Relaxed structures from a DFT study of CH2CH adsorbed on Si-terminated Mo5Si3(110)

They can include metastable forms and reference structures, such as a clean host or a free molecule. Learned potentials proposed many of the starting structures, and made any amorphous part.

A slab (C2H3Mo30Si24), relaxed in rev-vdW-DF2 with the first 21 atoms held:
59
Lattice="10.0396 0 0 -0.743 10.012 0 0 0 22.5" pbc="T T F"
Si 9.141 0.834 6
Si 7.344 2.503 6
Si 5.547 4.172 6
Si 3.75 5.84 6
Si 1.953 7.509 6
Si 0.156 9.178 6
Mo 6.842 0.161 7.01
Mo 1.4 1.508 7.01
Mo 3.248 3.498 7.01
Mo 7.846 4.845 7.01
Mo -0.346 6.835 7.01
Mo 4.251 8.183 7.01
Si 4.121 0.834 7.129
Si 0.527 4.172 7.129
Si 6.973 7.509 7.129
Mo 8.93 2.409 8.058
Mo 5.758 2.597 8.058
Mo 5.335 5.746 8.058
Mo 2.164 5.935 8.058
Mo 1.741 9.083 8.058
Mo 8.61 9.272 8.058
Si 0.779 0.832 9.38
Si 7.456 0.824 9.408
Mo 3.237 1.658 9.402
Mo 1.41 3.355 9.428
Si 3.877 4.171 9.381
Si 7.216 4.17 9.381
Mo -0.355 4.991 9.427
Mo 7.859 6.688 9.409
Si 0.288 7.512 9.384
Si 3.632 7.513 9.391
Mo 6.083 8.334 9.448
Mo 5.008 0.004 9.463
Mo 8.935 2.415 10.714
Mo 5.772 2.557 10.746
Mo 5.33 5.779 10.735
Mo 2.161 5.934 10.716
Mo 8.592 9.272 10.735
Mo 1.782 9.091 10.758
Mo 1.413 1.523 11.727
Mo 3.246 3.505 11.734
Mo 7.858 4.857 11.728
Mo -0.352 6.829 11.734
Si 4.056 0.918 11.764
Si 0.529 4.175 11.839
Si 7.02 7.463 11.769
Mo 6.868 0.144 11.945
Mo 4.264 8.183 11.902
Si 5.553 4.181 12.736
Si 0.146 9.175 12.749
Si 9.189 0.867 12.757
Si 7.368 2.551 12.783
Si 3.738 5.814 12.779
Si 1.92 7.49 12.774
C 4.861 9.204 13.654
H 6.879 8.537 14.132
H 4.086 9.819 14.141
C 6.132 9.332 14.215
H 7.048 0.021 15.04

A slab (C2H3Mo30Si24), relaxed in rev-vdW-DF2 with the first 21 atoms held:
59
Lattice="10.0396 0 0 -0.743 10.012 0 0 0 22.5" pbc="T T F"
Si 9.141 0.834 6
Si 7.344 2.503 6
Si 5.547 4.172 6
Si 3.75 5.84 6
Si 1.953 7.509 6
Si 0.156 9.178 6
Mo 6.842 0.161 7.01
Mo 1.4 1.508 7.01
Mo 3.248 3.498 7.01
Mo 7.846 4.845 7.01
Mo -0.346 6.835 7.01
Mo 4.251 8.183 7.01
Si 4.121 0.834 7.129
Si 0.527 4.172 7.129
Si 6.973 7.509 7.129
Mo 8.93 2.409 8.058
Mo 5.758 2.597 8.058
Mo 5.335 5.746 8.058
Mo 2.164 5.935 8.058
Mo 1.741 9.083 8.058
Mo 8.61 9.272 8.058
Mo 5 0.015 9.431
Si 0.794 0.812 9.389
Si 7.466 0.84 9.379
Mo 3.247 1.655 9.436
Mo 1.406 3.352 9.433
Si 3.861 4.185 9.384
Si 7.22 4.176 9.375
Mo -0.352 4.988 9.405
Mo 7.867 6.7 9.417
Si 0.299 7.517 9.4
Si 3.591 7.51 9.395
Mo 6.089 8.327 9.419
Mo 8.952 2.446 10.725
Mo 5.749 2.586 10.737
Mo 5.373 5.767 10.709
Mo 8.57 9.277 10.735
Mo 2.138 5.907 10.797
Mo 1.745 9.089 10.852
Mo 6.835 0.161 11.736
Mo 1.431 1.609 11.728
Mo 3.236 3.474 11.738
Mo 7.867 4.872 11.726
Mo 4.368 8.217 11.715
Si 4.13 0.83 11.84
Si 0.504 4.221 11.844
Mo -0.424 6.829 11.77
Si 6.994 7.515 11.828
Si 9.149 0.9 12.741
Si 3.851 5.856 12.726
Si 7.351 2.522 12.76
Si 5.564 4.174 12.75
Si 2.134 7.503 12.809
Si 0.089 9.265 12.767
C -0.151 7.788 13.859
C 1.185 7.349 14.447
H 8.996 7.74 14.5
H 1.194 6.295 14.776
H 1.567 7.979 15.268

A slab (C2H3Mo30Si24), relaxed in rev-vdW-DF2 with the first 21 atoms held:
59
Lattice="10.0396 0 0 -0.743 10.012 0 0 0 22.5" pbc="T T F"
Si 9.141 0.834 6
Si 7.344 2.503 6
Si 5.547 4.172 6
Si 3.75 5.84 6
Si 1.953 7.509 6
Si 0.156 9.178 6
Mo 6.842 0.161 7.01
Mo 1.4 1.508 7.01
Mo 3.248 3.498 7.01
Mo 7.846 4.845 7.01
Mo -0.346 6.835 7.01
Mo 4.251 8.183 7.01
Si 4.121 0.834 7.129
Si 0.527 4.172 7.129
Si 6.973 7.509 7.129
Mo 8.93 2.409 8.058
Mo 5.758 2.597 8.058
Mo 5.335 5.746 8.058
Mo 2.164 5.935 8.058
Mo 1.741 9.083 8.058
Mo 8.61 9.272 8.058
Mo 4.992 0.025 9.435
Si 0.773 0.84 9.368
Si 7.461 0.836 9.373
Si 3.858 4.161 9.393
Si 7.217 4.175 9.368
Mo -0.369 5.006 9.415
Mo 7.848 6.698 9.42
Si 0.275 7.516 9.377
Si 3.618 7.514 9.377
Mo 6.081 8.334 9.425
Mo 3.226 1.666 9.46
Mo 1.39 3.368 9.505
Mo 8.952 2.438 10.709
Mo 5.736 2.604 10.728
Mo 5.348 5.749 10.698
Mo 2.138 5.902 10.726
Mo 1.736 9.109 10.732
Mo 8.602 9.263 10.716
Mo 6.814 0.155 11.716
Mo 7.847 4.865 11.717
Mo -0.362 6.838 11.728
Mo 4.257 8.223 11.719
Si 4.116 0.85 11.843
Mo 1.382 1.437 11.775
Si 6.973 7.513 11.829
Mo 3.298 3.543 11.881
Si 0.427 4.27 11.939
Si 9.09 0.792 12.73
Si 7.367 2.495 12.727
Si 3.805 5.92 12.703
Si 1.955 7.492 12.73
Si 5.609 4.192 12.796
Si 0.137 9.147 12.806
C 1.465 3.269 13.178
H 1.024 2.264 13.54
C 2.468 3.741 14.068
H 2.387 4.752 14.482
H 2.962 3.025 14.733

A slab (C2H3Mo30Si24), relaxed in rev-vdW-DF2 with the first 21 atoms held:
59
Lattice="10.0396 0 0 -0.743 10.012 0 0 0 22.5" pbc="T T F"
Si 9.141 0.834 6
Si 7.344 2.503 6
Si 5.547 4.172 6
Si 3.75 5.84 6
Si 1.953 7.509 6
Si 0.156 9.178 6
Mo 6.842 0.161 7.01
Mo 1.4 1.508 7.01
Mo 3.248 3.498 7.01
Mo 7.846 4.845 7.01
Mo -0.346 6.835 7.01
Mo 4.251 8.183 7.01
Si 4.121 0.834 7.129
Si 0.527 4.172 7.129
Si 6.973 7.509 7.129
Mo 8.93 2.409 8.058
Mo 5.758 2.597 8.058
Mo 5.335 5.746 8.058
Mo 2.164 5.935 8.058
Mo 1.741 9.083 8.058
Mo 8.61 9.272 8.058
Mo 4.999 0.019 9.416
Si 0.787 0.84 9.388
Si 7.474 0.839 9.377
Mo 3.229 1.663 9.429
Si 3.869 4.159 9.388
Si 7.209 4.182 9.37
Mo -0.365 5 9.429
Mo 7.844 6.7 9.419
Si 0.269 7.519 9.37
Si 3.622 7.503 9.377
Mo 6.086 8.333 9.423
Mo 1.395 3.366 9.555
Mo 8.974 2.462 10.729
Mo 5.749 2.594 10.73
Mo 5.319 5.755 10.708
Mo 2.115 5.887 10.729
Mo 1.744 9.093 10.729
Mo 8.6 9.288 10.708
Mo 6.841 0.167 11.725
Mo 7.781 4.871 11.723
Mo -0.375 6.897 11.723
Mo 4.246 8.185 11.725
Si 4.163 0.796 11.796
Mo 1.426 1.448 11.834
Mo 3.309 3.477 11.833
Si 6.958 7.523 11.826
Si 0.329 4.356 12.006
Si 9.122 0.856 12.74
Si 7.367 2.516 12.745
Si 3.727 5.858 12.74
Si 1.942 7.485 12.745
Si 5.561 4.183 12.789
Si 0.146 9.163 12.789
C 2.051 2.757 13.407
C 0.969 3.764 13.73
H 2.557 2.286 14.266
H 0.116 3.332 14.289
H 1.338 4.649 14.286

A slab (C2H3Mo30Si24), relaxed in rev-vdW-DF2 with the first 21 atoms held:
59
Lattice="10.0396 0 0 -0.743 10.012 0 0 0 22.5" pbc="T T F"
Si 9.141 0.834 6
Si 7.344 2.503 6
Si 5.547 4.172 6
Si 3.75 5.84 6
Si 1.953 7.509 6
Si 0.156 9.178 6
Mo 6.842 0.161 7.01
Mo 1.4 1.508 7.01
Mo 3.248 3.498 7.01
Mo 7.846 4.845 7.01
Mo -0.346 6.835 7.01
Mo 4.251 8.183 7.01
Si 4.121 0.834 7.129
Si 0.527 4.172 7.129
Si 6.973 7.509 7.129
Mo 8.93 2.409 8.058
Mo 5.758 2.597 8.058
Mo 5.335 5.746 8.058
Mo 2.164 5.935 8.058
Mo 1.741 9.083 8.058
Mo 8.61 9.272 8.058
Mo 4.997 0.013 9.42
Si 0.77 0.829 9.373
Si 7.486 0.837 9.391
Mo 3.237 1.652 9.414
Mo 1.408 3.351 9.414
Si 7.236 4.149 9.385
Si 3.872 4.169 9.379
Mo -0.357 4.984 9.42
Mo 7.849 6.683 9.435
Si 0.281 7.527 9.391
Si 3.603 7.523 9.385
Mo 6.085 8.322 9.435
Mo 5.745 2.574 10.733
Mo 5.356 5.768 10.732
Mo 2.143 5.919 10.733
Mo 8.586 9.246 10.737
Mo 8.977 2.407 10.807
Mo 1.737 9.13 10.806
Mo 6.761 0.12 11.723
Mo 1.465 1.577 11.748
Mo 3.269 3.52 11.74
Mo 7.845 4.84 11.74
Mo -0.381 6.751 11.722
Mo 4.246 8.181 11.74
Si 4.11 0.838 11.816
Si 0.532 4.162 11.815
Si 6.968 7.504 11.857
Si 9.002 0.734 12.781
Si 7.317 2.468 12.776
Si 5.551 4.17 12.764
Si 3.75 5.843 12.764
Si 1.92 7.478 12.776
Si 0.069 9.031 12.781
C 1.323 1.426 13.995
C 0.285 0.305 14.103
H 2.288 1.149 14.448
H 0.973 2.368 14.447
H 9.262 9.973 15.102
